Relaxed structures from a DFT study of the coincidence interface of Ir(111) with TiN(001)

They can include metastable forms and reference structures, such as a clean host or a free molecule. Learned potentials proposed many of the starting structures, and made any amorphous part.

A slab (Ir59N44Ti44), relaxed in r2SCAN with the first 22 atoms held:
147
Lattice="-2.7187 9.4178 0 -10.8748 0 0 0 0 28.2194" pbc="T T F"
N 0 0 22.219
Ti -2.101 0.428 22.219
N -4.202 0.856 22.219
Ti -6.302 1.284 22.219
N -8.403 1.712 22.219
Ti -10.504 2.14 22.219
N -1.73 2.569 22.219
Ti -3.831 2.997 22.219
N -5.932 3.425 22.219
Ti -8.033 3.853 22.219
N -10.133 4.281 22.219
Ti -1.359 4.709 22.219
N -3.46 5.137 22.219
Ti -5.561 5.565 22.219
N -7.662 5.993 22.219
Ti -9.763 6.421 22.219
N -11.863 6.849 22.219
Ti -3.089 7.277 22.219
N -5.19 7.706 22.219
Ti -7.291 8.134 22.219
N -9.392 8.562 22.219
Ti -11.493 8.99 22.219
Ir -9.262 1.323 7.448
Ir -1.129 1.327 7.393
Ir -10.631 3.686 7.44
Ir -2.49 3.684 7.414
Ir -12.001 6.034 7.418
Ir -3.845 6.034 7.437
Ir -2.485 8.391 7.394
Ir -6.54 1.334 7.49
Ir -3.849 1.327 7.496
Ir -7.897 3.68 7.469
Ir -5.21 3.685 7.506
Ir -9.248 6.035 7.451
Ir -6.564 6.043 7.509
Ir -10.609 8.387 7.454
Ir -7.911 8.4 7.499
Ir -5.198 8.39 7.467
Ir -10.647 0.549 9.57
Ir -2.465 0.549 9.625
Ir -9.268 2.909 9.626
Ir -1.131 2.878 9.581
Ir -2.481 5.236 9.592
Ir -10.631 5.263 9.589
Ir -11.997 7.623 9.57
Ir -9.27 7.614 9.646
Ir -3.823 7.61 9.597
Ir -5.185 0.55 9.691
Ir -7.906 0.556 9.652
Ir -6.552 2.903 9.682
Ir -3.825 2.909 9.652
Ir -7.914 5.252 9.666
Ir -5.186 5.263 9.662
Ir -6.542 7.613 9.686
Ir -10.626 2.115 11.707
Ir -11.983 4.459 11.697
Ir -2.437 6.799 11.738
Ir -11.998 9.181 11.718
Ir -10.655 6.838 11.767
Ir -3.79 9.164 11.825
Ir -7.886 2.149 11.879
Ir -5.18 2.125 11.883
Ir -2.449 2.107 11.855
Ir -9.278 4.506 11.859
Ir -6.568 4.491 11.877
Ir -3.83 4.484 11.873
Ir -7.95 6.841 11.867
Ir -5.149 6.848 11.853
Ir -9.248 9.199 11.897
Ir -6.518 9.184 11.866
Ir -2.134 0.61 14.045
Ir -3.698 3.021 14.049
Ir -5.359 5.485 14.043
Ir -9.633 6.158 14.033
Ir -3.279 7.581 14.025
Ir -6.504 1.269 14.058
Ir -8.057 3.702 14.052
Ir -12.126 4.654 14.129
Ir -7.59 8.203 14.05
Ir -11.557 9.058 14.122
Ir -10.497 2.162 14.154
Ti -11.872 6.853 15.839
Ti -10.882 0.037 15.91
Ti -4.223 0.867 15.893
Ti -8.443 1.702 15.933
Ti -1.709 2.597 15.923
Ti -5.925 3.416 15.901
Ti -10.144 4.264 15.918
Ti -3.421 5.144 15.878
Ti -7.638 5.99 15.882
Ti -5.229 7.715 15.87
Ti -9.447 8.571 15.904
N -5.556 5.57 16.036
N -9.778 6.415 16.045
N -3.092 7.296 16.031
N -7.307 8.133 16.041
N -2.122 0.453 16.06
N -6.322 1.289 16.065
N -3.826 3.002 16.058
N -8.03 3.843 16.068
N -10.511 2.149 16.195
N -12.234 4.728 16.166
N -11.51 8.987 16.156
N -4.211 0.859 18.026
N -5.932 3.43 18.028
N -3.467 5.146 18.03
N -7.663 5.998 18.02
N -11.871 6.855 18.032
N -5.199 7.708 18.014
N -9.398 8.563 18.038
N -0.017 -0.001 18.054
Ti -2.117 0.428 18.097
Ti -6.308 1.282 18.102
N -8.404 1.718 18.064
Ti -10.513 2.145 18.147
N -1.743 2.572 18.06
Ti -3.835 3.008 18.094
Ti -8.025 3.862 18.104
N -10.129 4.292 18.06
Ti -12.238 4.731 18.122
Ti -5.556 5.576 18.075
Ti -9.765 6.422 18.087
Ti -3.1 7.285 18.076
Ti -7.305 8.13 18.08
Ti -11.51 8.978 18.121
N -2.107 0.428 20.209
Ti -4.207 0.857 20.169
N -6.303 1.286 20.211
Ti -8.398 1.717 20.183
N -10.507 2.142 20.236
Ti -1.741 2.568 20.183
N -3.835 3 20.209
Ti -5.931 3.429 20.169
N -8.032 3.857 20.212
Ti -10.131 4.293 20.184
N -1.363 4.712 20.226
Ti -3.467 5.145 20.176
N -5.563 5.568 20.202
Ti -7.659 5.995 20.169
N -9.764 6.425 20.208
Ti -11.867 6.851 20.181
N -3.094 7.277 20.205
Ti -5.198 7.708 20.168
N -7.293 8.134 20.204
Ti -9.389 8.56 20.176
N -11.494 8.99 20.225
Ti -2.729 9.409 20.182

A slab (Ir59N44Ti44), relaxed in r2SCAN with the first 22 atoms held:
147
Lattice="-2.7187 9.4178 0 -10.8748 0 0 0 0 28.2194" pbc="T T F"
N 0 0 22.219
Ti -2.101 0.428 22.219
N -4.202 0.856 22.219
Ti -6.302 1.284 22.219
N -8.403 1.712 22.219
Ti -10.504 2.14 22.219
N -1.73 2.569 22.219
Ti -3.831 2.997 22.219
N -5.932 3.425 22.219
Ti -8.033 3.853 22.219
N -10.133 4.281 22.219
Ti -1.359 4.709 22.219
N -3.46 5.137 22.219
Ti -5.561 5.565 22.219
N -7.662 5.993 22.219
Ti -9.763 6.421 22.219
N -11.863 6.849 22.219
Ti -3.089 7.277 22.219
N -5.19 7.706 22.219
Ti -7.291 8.134 22.219
N -9.392 8.562 22.219
Ti -11.493 8.99 22.219
Ir -8.522 0.877 7.418
Ir -0.365 0.876 7.438
Ir -9.881 3.234 7.394
Ir -11.244 5.587 7.393
Ir -8.502 5.584 7.447
Ir -12.605 7.944 7.415
Ir -9.871 7.946 7.439
Ir -5.768 0.878 7.451
Ir -3.085 0.886 7.509
Ir -7.13 3.23 7.455
Ir -4.431 3.242 7.499
Ir -1.719 3.233 7.468
Ir -5.779 5.594 7.49
Ir -3.089 5.588 7.497
Ir -7.136 7.94 7.469
Ir -4.45 7.946 7.506
Ir -9.877 0.08 9.593
Ir -7.152 0.106 9.588
Ir -11.219 2.453 9.597
Ir -8.519 2.466 9.57
Ir -5.791 2.457 9.646
Ir -9.887 4.81 9.57
Ir -1.705 4.81 9.626
Ir -11.246 7.139 9.581
Ir -8.508 7.17 9.626
Ir -4.435 0.096 9.667
Ir -1.708 0.106 9.662
Ir -3.063 2.456 9.686
Ir -7.146 4.817 9.651
Ir -4.425 4.811 9.691
Ir -5.792 7.164 9.682
Ir -3.065 7.17 9.652
Ir -9.833 1.643 11.741
Ir -8.519 4.024 11.717
Ir -9.866 6.376 11.707
Ir -11.223 8.72 11.697
Ir -7.176 1.682 11.764
Ir -11.187 4.01 11.826
Ir -4.471 1.686 11.868
Ir -1.671 1.693 11.852
Ir -5.77 4.044 11.899
Ir -3.04 4.028 11.867
Ir -12.565 6.37 11.856
Ir -7.127 6.412 11.879
Ir -4.421 6.387 11.883
Ir -3.07 8.747 11.873
Ir -8.519 8.769 11.858
Ir -5.809 8.753 11.877
Ir -1.888 0.335 14.043
Ir -6.162 1.009 14.033
Ir -10.684 2.432 14.026
Ir -12.254 4.877 14.045
Ir -2.945 7.29 14.049
Ir -4.123 3.054 14.051
Ir -8.089 3.913 14.123
Ir -5.751 5.537 14.058
Ir -7.304 7.97 14.052
Ir -11.379 8.93 14.128
Ir -9.747 6.435 14.154
Ti -8.407 1.711 15.839
Ti -10.829 0.002 15.879
Ti -4.173 0.846 15.884
Ti -1.765 2.572 15.869
Ti -5.982 3.428 15.904
Ti -10.135 4.314 15.91
Ti -3.476 5.143 15.893
Ti -7.696 5.978 15.933
Ti -11.837 6.872 15.922
Ti -5.178 7.691 15.901
Ti -9.398 8.539 15.918
N -2.091 0.428 16.036
N -6.314 1.274 16.044
N -10.502 2.154 16.032
N -3.842 2.991 16.042
N -1.375 4.729 16.061
N -5.575 5.564 16.066
N -3.079 7.277 16.058
N -7.283 8.118 16.068
N -8.047 3.847 16.156
N -9.765 6.426 16.195
N -11.488 9.005 16.164
N -0.003 0.005 18.03
N -4.2 0.857 18.02
N -8.407 1.714 18.032
N -1.735 2.567 18.014
N -5.935 3.422 18.038
N -3.466 5.136 18.026
N -5.187 7.707 18.028
Ti -2.091 0.435 18.075
Ti -6.302 1.282 18.086
Ti -10.512 2.145 18.076
Ti -3.84 2.99 18.079
Ti -8.046 3.837 18.121
N -10.147 4.276 18.054
Ti -1.373 4.705 18.096
Ti -5.562 5.559 18.102
N -7.659 5.996 18.064
Ti -9.768 6.422 18.147
N -11.873 6.849 18.06
Ti -3.089 7.285 18.094
Ti -7.281 8.139 18.104
N -9.384 8.569 18.06
Ti -11.493 9.008 18.122
Ti -0.006 0.006 20.176
N -2.102 0.43 20.202
Ti -4.197 0.856 20.168
N -6.302 1.287 20.208
Ti -8.406 1.713 20.181
N -10.508 2.139 20.205
Ti -1.736 2.569 20.169
N -3.831 2.996 20.204
Ti -5.928 3.421 20.176
N -8.033 3.852 20.225
Ti -10.142 4.27 20.182
N -1.364 4.707 20.209
Ti -3.463 5.136 20.169
N -5.56 5.565 20.212
Ti -7.655 5.996 20.183
N -9.764 6.421 20.236
Ti -11.873 6.847 20.183
N -3.092 7.279 20.209
Ti -5.188 7.708 20.169
N -7.289 8.136 20.212
Ti -9.387 8.572 20.184
N -11.495 8.992 20.226

A slab (Ir59N44Ti44), relaxed in r2SCAN with the first 22 atoms held:
147
Lattice="-2.7187 9.4178 0 -10.8748 0 0 0 0 28.2194" pbc="T T F"
N 0 0 22.219
Ti -2.101 0.428 22.219
N -4.202 0.856 22.219
Ti -6.302 1.284 22.219
N -8.403 1.712 22.219
Ti -10.504 2.14 22.219
N -1.73 2.569 22.219
Ti -3.831 2.997 22.219
N -5.932 3.425 22.219
Ti -8.033 3.853 22.219
N -10.133 4.281 22.219
Ti -1.359 4.709 22.219
N -3.46 5.137 22.219
Ti -5.561 5.565 22.219
N -7.662 5.993 22.219
Ti -9.763 6.421 22.219
N -11.863 6.849 22.219
Ti -3.089 7.277 22.219
N -5.19 7.706 22.219
Ti -7.291 8.134 22.219
N -9.392 8.562 22.219
Ti -11.493 8.99 22.219
Ir -5.308 2.171 7.394
Ir -2.566 2.168 7.447
Ir -6.669 4.528 7.415
Ir -3.935 4.53 7.439
Ir -8.023 6.878 7.438
Ir -5.305 6.879 7.418
Ir -6.664 9.236 7.394
Ir -10.718 2.178 7.489
Ir -8.028 2.172 7.497
Ir -12.075 4.524 7.469
Ir -9.389 4.53 7.506
Ir -10.742 6.888 7.509
Ir -2.551 6.88 7.451
Ir -12.089 9.245 7.499
Ir -9.377 9.235 7.468
Ir -3.913 9.232 7.454
Ir -6.644 1.395 9.626
Ir -3.951 1.394 9.57
Ir -5.31 3.724 9.581
Ir -2.572 3.754 9.625
Ir -6.66 6.082 9.593
Ir -3.935 6.108 9.588
Ir -8.002 8.455 9.597
Ir -5.302 8.468 9.569
Ir -2.574 8.459 9.646
Ir -9.364 1.395 9.691
Ir -1.21 1.401 9.651
Ir -10.732 3.748 9.682
Ir -8.004 3.754 9.653
Ir -12.093 6.097 9.666
Ir -9.365 6.108 9.663
Ir -10.721 8.458 9.687
Ir -2.584 0.608 11.717
Ir -3.931 2.96 11.706
Ir -5.288 5.304 11.697
Ir -6.616 7.645 11.74
Ir -5.252 0.593 11.826
Ir -3.96 7.684 11.764
Ir -10.71 0.627 11.897
Ir -7.98 0.611 11.867
Ir -9.361 2.97 11.883
Ir -6.63 2.954 11.856
Ir -1.192 2.996 11.878
Ir -10.749 5.336 11.877
Ir -8.01 5.33 11.874
Ir -2.584 5.353 11.857
Ir -12.129 7.687 11.868
Ir -9.329 7.694 11.853
Ir -6.323 1.457 14.045
Ir -7.887 3.87 14.049
Ir -9.549 6.334 14.044
Ir -2.948 7.006 14.033
Ir -7.471 8.429 14.025
Ir -2.156 0.489 14.123
Ir -10.693 2.117 14.058
Ir -1.372 4.55 14.051
Ir -5.445 5.506 14.128
Ir -11.781 9.052 14.051
Ir -3.815 3.013 14.154
Ti -5.193 7.706 15.839
Ti -0.049 0.005 15.904
Ti -4.203 0.891 15.909
Ti -8.419 1.722 15.893
Ti -1.764 2.556 15.932
Ti -5.904 3.45 15.923
Ti -10.121 4.269 15.901
Ti -3.466 5.117 15.919
Ti -7.616 5.996 15.879
Ti -11.834 6.842 15.883
Ti -9.426 8.567 15.869
N -9.752 6.423 16.036
N -3.1 7.269 16.044
N -7.289 8.149 16.031
N -11.504 8.986 16.042
N -6.318 1.306 16.06
N -10.518 2.141 16.066
N -8.022 3.855 16.058
N -12.226 4.695 16.068
N -2.114 0.424 16.156
N -3.833 3.003 16.195
N -5.556 5.582 16.165
N -0.003 -0.001 18.038
N -8.409 1.713 18.026
N -10.13 4.283 18.028
N -7.665 5.999 18.03
N -11.861 6.851 18.02
N -5.194 7.709 18.032
N -9.397 8.562 18.015
Ti -2.115 0.414 18.12
N -4.215 0.853 18.053
Ti -6.315 1.282 18.096
Ti -10.506 2.135 18.102
N -1.727 2.572 18.064
Ti -3.836 2.998 18.147
N -5.941 3.426 18.06
Ti -8.032 3.861 18.094
Ti -12.224 4.716 18.105
N -3.452 5.146 18.06
Ti -5.561 5.584 18.122
Ti -9.753 6.43 18.075
Ti -3.088 7.277 18.086
Ti -7.299 8.14 18.076
Ti -11.502 8.985 18.08
N -2.101 0.427 20.225
Ti -4.21 0.846 20.182
N -6.307 1.283 20.209
Ti -8.406 1.712 20.169
N -10.503 2.141 20.212
Ti -1.724 2.572 20.183
N -3.832 2.997 20.236
Ti -5.941 3.423 20.183
N -8.035 3.855 20.209
Ti -10.131 4.284 20.169
N -12.232 4.712 20.212
Ti -3.456 5.148 20.184
N -5.563 5.568 20.226
Ti -7.667 6 20.176
N -9.763 6.424 20.202
Ti -11.859 6.85 20.168
N -3.089 7.28 20.208
Ti -5.193 7.706 20.181
N -7.294 8.132 20.205
Ti -9.397 8.563 20.169
N -11.493 8.99 20.204
Ti -13.589 9.415 20.176

A slab (Ir59N44Ti44), relaxed in r2SCAN with the first 22 atoms held:
147
Lattice="-2.7187 9.4178 0 -10.8748 0 0 0 0 28.2194" pbc="T T F"
N 0 0 22.219
Ti -2.101 0.428 22.219
N -4.202 0.856 22.219
Ti -6.302 1.284 22.219
N -8.403 1.712 22.219
Ti -10.504 2.14 22.219
N -1.73 2.569 22.219
Ti -3.831 2.997 22.219
N -5.932 3.425 22.219
Ti -8.033 3.853 22.219
N -10.133 4.281 22.219
Ti -1.359 4.709 22.219
N -3.46 5.137 22.219
Ti -5.561 5.565 22.219
N -7.662 5.993 22.219
Ti -9.763 6.421 22.219
N -11.863 6.849 22.219
Ti -3.089 7.277 22.219
N -5.19 7.706 22.219
Ti -7.291 8.134 22.219
N -9.392 8.562 22.219
Ti -11.493 8.99 22.219
Ir -1.462 1.518 7.393
Ir -10.959 3.868 7.447
Ir -2.825 3.87 7.394
Ir -12.328 6.23 7.438
Ir -4.186 6.228 7.416
Ir -5.54 8.578 7.438
Ir -2.822 8.578 7.417
Ir -9.587 1.513 7.454
Ir -6.887 1.526 7.498
Ir -4.175 1.517 7.468
Ir -8.235 3.878 7.489
Ir -5.545 3.871 7.498
Ir -9.592 6.224 7.468
Ir -6.906 6.23 7.506
Ir -10.943 8.579 7.45
Ir -8.259 8.588 7.509
Ir -10.976 0.75 9.569
Ir -8.247 0.741 9.645
Ir -2.8 0.738 9.598
Ir -4.162 3.094 9.626
Ir -1.468 3.093 9.571
Ir -2.827 5.423 9.581
Ir -10.964 5.454 9.624
Ir -12.328 7.808 9.586
Ir -4.177 7.782 9.593
Ir -5.52 0.74 9.687
Ir -9.602 3.101 9.65
Ir -6.882 3.095 9.69
Ir -8.249 5.448 9.681
Ir -5.521 5.454 9.653
Ir -9.61 7.797 9.666
Ir -6.883 7.808 9.663
Ir -10.975 2.309 11.717
Ir -1.448 4.661 11.706
Ir -2.805 7.004 11.697
Ir -4.133 9.345 11.743
Ir -2.77 2.295 11.827
Ir -12.352 9.384 11.762
Ir -8.226 2.329 11.897
Ir -5.498 2.312 11.868
Ir -9.584 4.697 11.878
Ir -6.879 4.671 11.883
Ir -4.148 4.655 11.856
Ir -8.267 7.037 11.877
Ir -5.527 7.032 11.873
Ir -10.977 7.054 11.857
Ir -9.647 9.388 11.868
Ir -6.846 9.396 11.853
Ir -2.278 0.718 14.026
Ir -3.845 3.161 14.045
Ir -5.411 5.575 14.049
Ir -7.073 8.039 14.043
Ir -11.348 8.712 14.033
Ir -6.591 1.342 14.051
Ir -10.563 2.204 14.124
Ir -8.218 3.821 14.058
Ir -9.77 6.254 14.051
Ir -2.974 7.218 14.127
Ir -12.216 4.723 14.154
Ti -2.721 9.416 15.839
Ti -4.235 0.859 15.869
Ti -8.453 1.715 15.903
Ti -1.73 2.601 15.91
Ti -5.945 3.43 15.893
Ti -10.166 4.265 15.933
Ti -3.431 5.159 15.922
Ti -7.648 5.978 15.901
Ti -11.868 6.825 15.918
Ti -5.143 7.705 15.88
Ti -9.361 8.551 15.883
N -2.097 0.44 16.032
N -6.313 1.277 16.041
N -7.28 8.132 16.035
N -11.502 8.978 16.044
N -3.845 3.015 16.061
N -8.045 3.85 16.066
N -5.549 5.563 16.058
N -9.752 6.404 16.067
N -10.517 2.133 16.158
N -1.361 4.712 16.196
N -3.083 7.291 16.164
N -0.003 0.001 18.032
N -4.206 0.854 18.014
N -8.405 1.709 18.038
N -5.936 3.422 18.026
N -7.657 5.993 18.028
N -5.192 7.709 18.03
N -9.389 8.561 18.02
Ti -2.108 0.433 18.076
Ti -6.311 1.277 18.079
Ti -10.517 2.123 18.121
N -1.743 2.563 18.054
Ti -3.843 2.992 18.096
Ti -8.033 3.845 18.102
N -10.129 4.283 18.064
Ti -1.364 4.709 18.148
N -3.468 5.136 18.06
Ti -5.56 5.571 18.094
Ti -9.751 6.426 18.104
N -11.855 6.856 18.06
Ti -3.088 7.294 18.122
Ti -7.281 8.139 18.074
Ti -11.491 8.986 18.085
Ti -0.002 0 20.181
N -2.104 0.426 20.205
Ti -4.207 0.856 20.169
N -6.302 1.283 20.204
Ti -8.399 1.708 20.176
N -10.504 2.139 20.225
Ti -1.738 2.557 20.182
N -3.835 2.994 20.209
Ti -5.934 3.423 20.169
N -8.031 3.852 20.212
Ti -10.126 4.284 20.183
N -1.36 4.709 20.236
Ti -3.469 5.134 20.183
N -5.563 5.566 20.209
Ti -7.659 5.995 20.169
N -9.76 6.424 20.212
Ti -11.858 6.86 20.184
N -3.091 7.279 20.226
Ti -5.195 7.711 20.176
N -7.291 8.135 20.202
Ti -9.387 8.561 20.168
N -11.492 8.992 20.208

A slab (Ir61N44Ti44), relaxed in r2SCAN with the first 22 atoms held:
149
Lattice="-2.7187 9.4178 0 -10.8748 0 0 0 0 28.2194" pbc="T T F"
N 0 0 22.219
Ti -2.101 0.428 22.219
N -4.202 0.856 22.219
Ti -6.302 1.284 22.219
N -8.403 1.712 22.219
Ti -10.504 2.14 22.219
N -1.73 2.569 22.219
Ti -3.831 2.997 22.219
N -5.932 3.425 22.219
Ti -8.033 3.853 22.219
N -10.133 4.281 22.219
Ti -1.359 4.709 22.219
N -3.46 5.137 22.219
Ti -5.561 5.565 22.219
N -7.662 5.993 22.219
Ti -9.763 6.421 22.219
N -11.863 6.849 22.219
Ti -3.089 7.277 22.219
N -5.19 7.706 22.219
Ti -7.291 8.134 22.219
N -9.392 8.562 22.219
Ti -11.493 8.99 22.219
Ir -9.457 2.185 7.286
Ir -4.064 2.198 7.34
Ir -1.364 2.187 7.281
Ir -10.834 4.535 7.276
Ir -8.125 4.561 7.335
Ir -2.723 4.565 7.289
Ir -12.202 6.9 7.277
Ir -9.474 6.906 7.284
Ir -6.781 6.924 7.338
Ir -4.092 6.919 7.297
Ir -2.705 9.239 7.283
Ir -10.829 9.256 7.283
Ir -8.123 9.287 7.343
Ir -5.439 9.263 7.296
Ir -6.763 2.21 7.376
Ir -5.429 4.563 7.378
Ir -10.853 1.412 9.416
Ir -1.347 3.744 9.397
Ir -10.823 6.125 9.425
Ir -2.728 6.141 9.401
Ir -12.199 8.49 9.436
Ir -8.142 1.388 9.492
Ir -2.709 1.405 9.488
Ir -9.485 3.745 9.471
Ir -6.78 3.76 9.546
Ir -4.077 3.774 9.507
Ir -8.124 6.132 9.507
Ir -9.468 8.474 9.474
Ir -4.082 8.503 9.455
Ir -5.402 1.405 9.589
Ir -5.445 6.167 9.557
Ir -6.778 8.493 9.576
Ir -12.249 5.324 11.477
Ir -1.31 0.652 11.637
Ir -10.875 2.95 11.6
Ir -2.712 2.963 11.647
Ir -9.487 5.319 11.647
Ir -10.83 7.728 11.625
Ir -2.719 7.718 11.574
Ir -9.536 0.637 11.693
Ir -6.814 0.608 11.691
Ir -8.129 2.947 11.7
Ir -6.807 5.317 11.73
Ir -4.097 5.374 11.687
Ir -8.169 7.669 11.731
Ir -5.44 2.979 11.819
Ir -4.044 0.62 11.903
Ir -5.419 7.721 11.859
Ir -12.148 6.829 13.627
Ir -10.97 4.486 13.678
Ir -2.646 4.622 13.711
Ir -3.806 7.087 13.917
Ir -2.188 0.277 14.033
Ir -6.577 1.76 13.99
Ir -10.321 1.904 13.963
Ir -3.971 2.451 13.965
Ir -8.193 4.155 14.005
Ir -5.487 4.992 13.982
Ir -9.475 6.69 13.976
Ir -11.217 9.204 13.975
Ir -7.183 8.257 14.063
Ti -1.705 2.663 15.753
Ti -2.708 9.354 15.82
Ti -4.193 0.802 15.932
Ti -8.404 1.741 15.897
Ti -7.632 6.024 15.908
Ti -5.242 7.721 15.939
Ti -9.357 8.615 15.909
N -6.305 1.288 16.009
N -10.509 2.132 16.017
N -3.831 2.932 16.024
Ti -5.915 3.405 15.967
Ti -10.105 4.275 16.003
Ti -3.473 5.183 16
N -5.585 5.54 16.012
Ti -11.786 6.769 16.021
N -3.127 7.27 15.996
N -11.472 8.998 16.018
N -2.081 0.422 16.053
N -8.038 3.877 16.051
N -9.736 6.443 16.056
N -7.293 8.131 16.071
N -12.22 4.716 16.171
N -4.196 0.85 18.043
N -8.403 1.716 18.031
N -1.724 2.564 18.008
N -7.657 5.993 18.039
N -5.19 7.698 18.049
N -9.39 8.573 18.035
N -13.585 9.404 17.997
Ti -2.073 0.454 18.07
Ti -6.312 1.294 18.108
Ti -10.516 2.104 18.08
Ti -3.814 2.96 18.09
N -5.925 3.416 18.052
Ti -8.033 3.856 18.115
N -10.126 4.278 18.084
Ti -1.363 4.657 18.13
N -3.462 5.129 18.074
Ti -5.569 5.543 18.117
Ti -9.732 6.451 18.127
N -11.866 6.853 18.082
Ti -3.099 7.292 18.102
Ti -7.287 8.135 18.126
Ti -11.491 9.018 18.074
N -2.097 0.427 20.204
Ti -4.195 0.85 20.173
N -6.301 1.283 20.214
Ti -8.408 1.71 20.174
N -10.504 2.136 20.206
Ti -1.725 2.562 20.182
N -3.826 2.992 20.213
Ti -5.929 3.418 20.169
N -8.029 3.851 20.216
Ti -10.13 4.277 20.178
N -1.358 4.706 20.246
Ti -3.462 5.139 20.171
N -5.561 5.564 20.216
Ti -7.657 5.996 20.175
N -9.76 6.424 20.224
Ti -11.865 6.854 20.171
N -3.089 7.28 20.215
Ti -5.187 7.71 20.172
N -7.289 8.134 20.216
Ti -9.393 8.567 20.17
N -11.493 8.993 20.206
Ti -2.719 9.413 20.168

A slab (Ir62N44Ti44), relaxed in r2SCAN with the first 22 atoms held:
150
Lattice="-2.7187 9.4178 0 -10.8748 0 0 0 0 28.2194" pbc="T T F"
N 0 0 22.219
Ti -2.101 0.428 22.219
N -4.202 0.856 22.219
Ti -6.302 1.284 22.219
N -8.403 1.712 22.219
Ti -10.504 2.14 22.219
N -1.73 2.569 22.219
Ti -3.831 2.997 22.219
N -5.932 3.425 22.219
Ti -8.033 3.853 22.219
N -10.133 4.281 22.219
Ti -1.359 4.709 22.219
N -3.46 5.137 22.219
Ti -5.561 5.565 22.219
N -7.662 5.993 22.219
Ti -9.763 6.421 22.219
N -11.863 6.849 22.219
Ti -3.089 7.277 22.219
N -5.19 7.706 22.219
Ti -7.291 8.134 22.219
N -9.392 8.562 22.219
Ti -11.493 8.99 22.219
Ir -9.24 0.662 7.21
Ir -6.512 0.66 7.204
Ir -3.807 0.655 7.164
Ir -1.076 0.667 7.177
Ir -10.598 3.019 7.202
Ir -7.888 3.009 7.219
Ir -5.172 3.03 7.175
Ir -2.437 3.018 7.16
Ir -11.939 5.376 7.174
Ir -9.24 5.377 7.188
Ir -6.531 5.384 7.186
Ir -3.794 5.377 7.164
Ir -10.583 7.738 7.19
Ir -7.886 7.726 7.168
Ir -5.164 7.723 7.163
Ir -2.435 7.739 7.172
Ir -3.793 2.213 9.305
Ir -5.167 4.602 9.306
Ir -2.41 4.594 9.316
Ir -11.942 6.95 9.34
Ir -6.524 6.964 9.332
Ir -3.79 6.96 9.334
Ir -5.156 9.296 9.348
Ir -9.234 2.233 9.393
Ir -6.517 2.238 9.359
Ir -1.077 2.223 9.357
Ir -10.582 4.59 9.372
Ir -7.883 4.607 9.386
Ir -9.232 6.952 9.396
Ir -13.323 9.292 9.364
Ir -10.593 9.299 9.4
Ir -7.872 9.292 9.358
Ir -3.804 3.799 11.412
Ir -5.138 1.434 11.528
Ir -2.445 1.424 11.546
Ir -11.936 3.771 11.548
Ir -6.498 3.821 11.543
Ir -5.161 6.195 11.488
Ir -2.431 6.168 11.511
Ir -11.98 8.506 11.549
Ir -10.587 1.429 11.553
Ir -7.845 1.475 11.581
Ir -9.228 3.805 11.568
Ir -10.607 6.153 11.555
Ir -7.816 6.198 11.595
Ir -9.182 8.538 11.611
Ir -6.496 8.53 11.575
Ir -3.832 8.529 11.593
Ir -5.104 3.006 13.627
Ir -2.518 3.018 13.626
Ir -3.792 5.36 13.562
Ir -9.272 0.64 13.702
Ir -9.275 5.351 13.715
Ir -10.665 7.71 13.707
Ir -6.371 5.419 13.841
Ir -1.712 0.403 13.913
Ir -6.529 0.718 13.883
Ir -10.657 2.888 13.898
Ir -7.869 3.128 13.912
Ir -11.984 5.325 13.912
Ir -7.875 7.734 13.881
Ir -2.553 7.728 13.905
Ti -4.22 0.943 15.649
Ti -5.176 7.667 15.685
Ti -10.794 0.052 15.893
N -2.1 0.426 15.938
Ti -1.686 2.527 15.941
Ti -5.982 3.454 15.943
Ti -3.371 5.016 15.929
N -5.644 5.556 15.929
Ti -7.777 5.997 15.939
N -7.278 8.117 15.895
N -6.298 1.196 15.985
Ti -8.379 1.626 15.966
N -10.522 2.219 16.005
N -8.033 3.761 16.024
Ti -10.163 4.371 15.991
N -12.213 4.777 16.034
Ti -11.811 6.945 16.012
N -3.058 7.337 15.954
Ti -9.436 8.495 15.96
N -3.825 2.981 16.106
N -9.783 6.434 16.233
N -11.476 8.996 16.226
N -5.191 7.699 17.933
N -0.013 0.015 18.037
Ti -2.12 0.393 18.024
N -4.2 0.842 17.971
N -5.933 3.415 18.043
N -3.472 5.147 18.034
Ti -5.569 5.59 18.043
N -7.656 5.99 18.049
Ti -3.118 7.317 18.048
Ti -7.258 8.156 18.029
Ti -6.277 1.238 18.095
N -8.398 1.709 18.069
Ti -10.519 2.164 18.112
N -1.731 2.566 18.051
Ti -3.842 2.935 18.079
Ti -8.026 3.807 18.106
N -10.136 4.282 18.081
Ti -12.243 4.749 18.134
N -11.879 6.864 18.097
N -9.372 8.56 18.081
Ti -9.74 6.424 18.176
Ti -11.507 9.01 18.169
Ti -0.024 0.007 20.173
N -2.108 0.425 20.187
Ti -4.193 0.849 20.17
N -6.293 1.285 20.21
Ti -8.399 1.718 20.178
N -10.507 2.137 20.217
Ti -1.739 2.566 20.165
N -3.832 2.994 20.227
Ti -5.926 3.427 20.161
N -8.03 3.855 20.217
Ti -10.136 4.272 20.178
N -1.366 4.707 20.224
Ti -3.472 5.143 20.157
N -5.558 5.568 20.192
Ti -7.643 5.994 20.17
Ti -11.885 6.848 20.185
N -3.102 7.282 20.196
Ti -5.194 7.703 20.158
N -7.281 8.134 20.187
Ti -9.366 8.567 20.184
N -9.761 6.423 20.261
N -11.495 8.992 20.26
